Relaxed surfaces of CsScHf7O16 (P1)

Miller indices refer to the conventional cell with roughly a = 7.7 Å, b = 6.4 Å, c = 7.7 Å, alpha = 78.0°, beta = 87.5°, gamma = 78.0°. A slab's termination, or an adsorbate's site, needn't be the most stable one. Unless it was free, the lattice is the bulk crystal's, which may come from another functional.

A (100) slab (4 Cs, 28 Hf, 64 O and 4 Sc atoms), relaxed in r2SCAN with the first 42 atoms held:
100
Lattice="7.8539 0 0 2.6286 12.5673 0 0 0 31.6602" pbc="T T F"
O 3.549 5.857 12.935
O 4.863 12.141 12.935
O 7.748 1.678 12.975
O 2.859 2.641 12.968
O 8.372 4.791 12.976
O 9.062 7.962 12.975
O 4.173 8.924 12.968
O 9.686 11.074 12.976
O 5.021 0.58 13.542
O 5.688 3.74 13.538
O 6.336 6.863 13.542
O 7.002 10.024 13.538
Hf 4.323 2.374 14.348
Hf 5.638 8.657 14.348
Hf 4.932 5.53 14.373
Hf 6.246 11.813 14.373
O 3.115 1.006 15.381
O 3.743 4.119 15.371
O 4.429 7.29 15.381
O 5.057 10.403 15.371
Cs 8.486 3.17 15.83
Cs 9.8 9.453 15.83
O 5.347 2.179 16.22
O 5.969 5.294 16.221
O 6.661 8.463 16.22
O 7.284 11.578 16.221
Hf 4.146 0.784 17.217
Hf 4.738 3.918 17.227
Hf 5.461 7.068 17.217
Hf 6.052 10.202 17.227
O 3.414 2.553 18.045
O 4.728 8.837 18.045
O 4.069 5.721 18.055
O 5.383 12.004 18.055
O 0.66 1.495 18.642
O 6.232 3.631 18.631
O 1.974 7.779 18.642
O 7.546 9.914 18.631
O 5.553 0.466 18.675
O 1.323 4.649 18.66
O 6.867 6.75 18.675
O 2.637 10.933 18.66
Cs 8.601 4.791 8.352
O 4.75 0.667 8.49
O 6.827 10.038 8.521
O 5.593 3.797 8.589
O 6.154 6.863 8.563
Hf 6.591 11.725 9.541
Hf 4.632 2.318 9.568
Hf 5.211 5.463 9.633
Hf 5.944 8.612 9.564
O 3.675 4.127 10.286
O 3.112 1.002 10.394
O 4.375 7.3 10.358
O 5.113 10.408 10.378
O 5.929 2.031 11.023
O 1.01 3.063 10.988
O 6.602 5.192 11.007
O 1.67 6.211 11.011
O 7.245 8.3 11.016
O 2.332 9.33 11.016
O 7.929 11.483 10.983
O 3.004 12.512 11.034
Hf 1.741 1.266 11.83
Hf 3.037 7.579 11.843
Sc 3.714 10.705 11.823
Sc 2.39 4.413 11.878
Hf 6.525 0.259 12.123
Hf 7.167 3.418 12.084
Hf 7.837 6.559 12.145
Hf 8.478 9.729 12.05
Sc 1.959 2.854 19.55
Hf 2.598 6.01 19.463
Sc 3.273 9.167 19.516
Hf 3.91 12.313 19.474
Hf 8.054 8.173 19.705
Hf 6.729 1.882 19.762
Hf 7.407 4.985 19.762
Hf 8.708 11.298 19.776
O 7.381 0.102 20.602
O 2.477 1.074 20.612
O 8.021 3.235 20.598
O 3.166 4.308 20.594
O 8.715 6.401 20.62
O 3.792 7.371 20.6
O 9.342 9.505 20.621
O 4.479 10.578 20.585
O 5.312 2.174 21.187
O 6.036 5.284 21.237
O 7.311 11.578 21.212
O 6.733 8.449 21.257
Hf 5.18 7.109 21.949
Hf 3.794 0.846 22.041
Hf 4.451 3.99 22.031
Hf 5.765 10.282 22.019
O 4.241 5.726 23.037
O 4.866 8.777 23.015
O 3.617 2.536 23.07
O 5.623 11.925 23.097
Cs 1.878 7.859 23.298

A (100) slab (2 Cs, 14 Hf, 32 O and 2 Sc atoms), relaxed in r2SCAN with the first 21 atoms held:
50
Lattice="6.4196 0 0 -1.6079 7.6876 0 0 0 31.27" pbc="T T F"
O 4.775 2.309 12.545
O 1.645 2.291 12.578
O 4.831 7.248 12.586
O 1.586 7.274 12.584
O -0.011 4.836 13.148
O 3.22 4.83 13.151
Hf 4.812 3.729 13.983
Hf 1.607 3.78 13.958
O 0.017 2.854 14.981
O 3.192 2.876 14.991
Cs 1.583 0.004 15.44
O 1.587 4.821 15.83
O 4.83 4.793 15.831
Hf 0.01 3.869 16.836
Hf 3.199 3.932 16.827
O 4.802 2.846 17.665
O 1.617 2.853 17.655
O -0.015 5.39 18.241
O -0.006 0.377 18.27
O 3.217 0.373 18.251
O 3.222 5.374 18.285
O 3.208 4.576 8.103
O -0.001 4.705 8.142
Hf 1.591 4.106 9.136
Hf 4.826 4.102 9.128
O 0 2.9 9.969
O 3.206 2.891 10.012
O 1.625 0.423 10.609
O 4.796 0.422 10.632
O 1.622 5.436 10.623
O 4.793 5.447 10.603
Sc -0.002 1.492 11.385
Hf 3.21 1.486 11.401
Hf -0.012 6.367 11.618
Hf 3.219 6.384 11.692
Hf 4.814 1.359 19.027
Sc 1.605 1.385 19.079
Hf 1.589 6.24 19.269
Hf 4.829 6.268 19.344
O 3.25 2.232 20.226
O -0.043 2.253 20.197
O 0.02 7.236 20.22
O 3.187 7.25 20.226
O 1.584 4.882 20.858
O 4.837 4.862 20.852
Hf 3.214 3.658 21.546
Hf -0.007 3.574 21.608
O 1.636 3.012 22.631
O 4.781 3.034 22.655
Cs 3.159 0.227 22.751

A (001) slab (2 Cs, 14 Hf, 32 O and 2 Sc atoms), relaxed in r2SCAN with the first 21 atoms held:
50
Lattice="6.4196 0 0 1.6047 7.6402 0 0 0 31.3247" pbc="T T F"
O 1.617 2.219 12.588
O 4.802 2.228 12.596
O 1.621 7.184 12.599
O 4.797 7.195 12.577
O 3.25 4.784 13.172
O 6.38 4.751 13.155
Sc 1.606 3.743 14.034
Hf 4.812 3.691 14.047
O 3.217 2.826 15.065
O 6.413 2.844 15.062
Cs 1.583 0.016 15.447
O 1.624 4.804 15.903
O 4.799 4.802 15.877
Hf 3.199 3.866 16.847
Hf 6.434 3.927 16.828
O 1.593 2.827 17.736
O 4.83 2.871 17.752
O 3.195 0.419 18.316
O 6.438 0.42 18.344
O 3.202 5.377 18.313
O 6.432 5.38 18.319
O 3.207 4.547 8.138
O 6.421 4.516 8.12
Hf 1.602 4.022 9.15
Hf 4.816 4.024 9.146
O 3.211 2.812 10.02
O 6.417 2.816 10.037
O 1.597 0.384 10.648
O 1.591 5.362 10.619
O 4.827 5.372 10.604
O 4.822 0.39 10.678
Hf 3.197 1.432 11.475
Hf 6.431 1.438 11.489
Hf 3.21 6.209 11.698
Hf 6.419 6.233 11.755
Hf 4.804 1.394 19.147
Hf 1.622 1.405 19.219
Hf 1.603 6.187 19.443
Hf 4.821 6.153 19.394
O 3.228 2.234 20.275
O 6.406 2.235 20.276
O 3.232 7.227 20.296
O 6.402 7.243 20.27
O 1.545 4.857 20.922
O 4.877 4.882 20.926
Hf 6.422 3.56 21.747
Sc 3.21 3.676 21.712
O 1.614 2.972 22.723
O 4.809 3.017 22.75
Cs 3.268 0.368 22.937

A (101) slab (4 Cs, 28 Hf, 64 O and 4 Sc atoms), relaxed in r2SCAN with the first 42 atoms held:
100
Lattice="10.8144 0 0 0.0039 12.8393 0 0 0 27.2421" pbc="T T F"
O 0.384 1.59 11.841
Hf 9.148 1.614 11.828
O 0.366 4.826 11.798
O 0.386 8.01 11.841
Hf 9.15 8.033 11.828
O 0.368 11.246 11.798
O 3.075 1.62 11.895
Hf 1.728 3.22 11.911
O 3.059 4.794 11.914
Hf 9.111 4.802 11.879
Hf 1.785 6.405 11.941
O 3.077 8.039 11.895
Hf 1.73 9.64 11.911
O 3.06 11.214 11.914
Hf 9.113 11.222 11.879
Hf 1.787 12.825 11.941
O 8.97 0.01 13.188
O 8.97 3.196 13.176
O 8.972 6.43 13.188
O 8.972 9.615 13.176
Cs 5.389 3.23 13.621
Cs 5.39 9.65 13.621
O 1.748 3.217 14.016
O 1.748 6.406 14.023
O 1.75 9.637 14.016
O 1.75 12.826 14.023
Hf 8.968 0.001 15.249
Hf 8.97 6.42 15.249
Hf 1.573 1.6 15.336
O 7.636 1.596 15.35
Sc 9.015 3.206 15.276
Hf 1.574 8.02 15.336
O 7.638 8.016 15.35
Sc 9.017 9.626 15.276
O 10.358 1.562 15.41
Hf 1.556 4.814 15.389
O 7.653 4.819 15.36
O 10.348 4.852 15.375
O 10.36 7.982 15.41
Hf 1.557 11.234 15.389
O 7.655 11.239 15.36
O 10.35 11.271 15.375
Cs 10.454 4.867 8.255
O 7.271 1.611 8.627
O 7.275 8 8.63
O 7.205 11.239 8.623
O 7.422 4.823 8.653
Hf 7.151 3.197 9.787
O 5.008 6.433 9.83
Hf 7.133 6.431 9.816
Hf 7.185 9.63 9.76
Hf 7.169 12.836 9.782
O 2.418 0.022 9.931
O 5.027 0.043 9.893
O 2.372 3.197 9.897
O 5.018 3.194 9.873
O 2.38 6.429 9.917
O 2.411 9.601 9.913
O 5.039 9.584 9.935
Hf 3.736 1.595 10.024
Sc 3.76 4.814 10.029
Hf 3.738 8.034 10.024
Sc 3.778 11.235 10.03
O 9.189 3.234 10.493
O 9.165 6.395 10.512
O 9.159 9.627 10.519
O 9.133 12.837 10.538
O 7.165 1.654 11.308
O 7.145 4.794 11.332
O 7.166 8.013 11.311
O 7.153 11.21 11.312
O 3.554 1.615 15.922
O 3.551 4.828 15.925
O 3.564 8.033 15.906
O 3.552 11.192 15.926
O 1.553 3.21 16.696
O 1.551 6.438 16.724
O 1.525 9.603 16.723
O 1.584 12.835 16.697
Hf 6.979 1.612 17.181
O 5.674 3.227 17.218
Hf 7.008 4.793 17.199
Hf 6.997 8.033 17.183
Hf 7.017 11.232 17.202
O 5.691 9.62 17.286
Hf 3.531 0 17.438
O 8.299 0.001 17.358
Hf 3.502 3.203 17.445
Hf 3.563 6.405 17.406
O 5.723 6.428 17.421
O 8.336 6.434 17.373
Hf 3.532 9.637 17.42
O 5.711 12.817 17.354
O 8.249 3.205 17.457
O 8.29 9.608 17.474
O 3.535 1.6 18.601
O 3.477 4.829 18.594
O 3.297 8.016 18.58
O 3.477 11.22 18.597
Cs 0.264 7.994 18.97

A (102) slab (3 Cs, 21 Hf, 48 O and 3 Sc atoms), relaxed in r2SCAN with the first 29 atoms held:
75
Lattice="6.4196 0 0 1.6014 17.0748 0 0 0 27.0563" pbc="T T F"
O 1.594 6.943 11.63
O 4.824 6.944 11.636
O 1.617 3.27 11.976
O 4.802 3.275 11.987
O 4.796 14.349 12.636
O 1.621 14.338 12.66
O 3.192 9.337 12.84
Hf 3.211 7.197 12.936
O 6.435 9.325 12.866
Hf 6.417 7.197 12.992
Hf 3.196 13.077 13.08
Hf 6.431 13.139 13.091
O 1.59 11.749 13.407
O 4.826 11.781 13.441
Cs 1.583 0.016 13.537
O 6.38 5.276 13.622
O 3.25 5.297 13.652
Hf 4.812 3.928 13.941
Sc 1.606 3.981 13.953
Hf 1.615 9.813 14.141
Hf 4.803 9.833 14.081
O 1.621 7.699 14.221
O 4.797 7.718 14.206
O 3.217 2.697 14.461
O 6.413 2.715 14.466
O 3.199 13.765 15.07
O 6.429 13.766 15.076
O 3.221 10.092 15.416
O 6.407 10.097 15.426
O 6.412 0.049 8.184
O 3.216 0.09 8.167
O 3.181 7.341 9.141
O 6.446 7.324 9.108
Hf 1.606 0.396 9.258
Hf 4.812 0.388 9.284
O 1.598 2.514 9.366
O 4.82 2.493 9.391
Hf 1.602 6.238 9.743
Hf 4.815 6.322 9.729
O 3.231 4.905 9.95
O 6.396 4.903 9.97
Cs 1.561 10.124 10.119
O 3.244 15.499 10.113
O 6.376 15.481 10.085
Hf 3.199 2.876 10.628
Hf 6.428 2.872 10.639
Hf 4.809 14.34 10.648
Sc 1.599 14.419 10.65
O 3.188 0.862 10.753
O 6.44 0.854 10.759
O 3.218 13.002 10.957
O 6.407 13.016 10.969
O 4.798 4.059 16.115
O 1.629 4.044 16.221
O 1.617 16.171 16.303
O 4.799 16.177 16.293
Hf 3.199 2.682 16.409
Hf 6.433 2.749 16.42
Hf 1.598 14.092 16.47
Hf 4.819 14.094 16.459
O 1.586 1.53 16.853
O 4.835 1.613 16.978
O 1.543 12.159 17.109
O 4.872 12.16 17.089
Cs 3.224 7.237 17.276
Hf 6.415 10.687 17.365
Sc 3.21 10.822 17.391
O 3.214 14.524 17.701
O 6.413 14.558 17.694
Hf 6.421 16.637 17.745
Hf 3.206 16.606 17.765
O 1.615 9.683 17.914
O 4.802 9.702 17.954
O 1.601 17.023 18.842
O 4.814 17.065 18.821
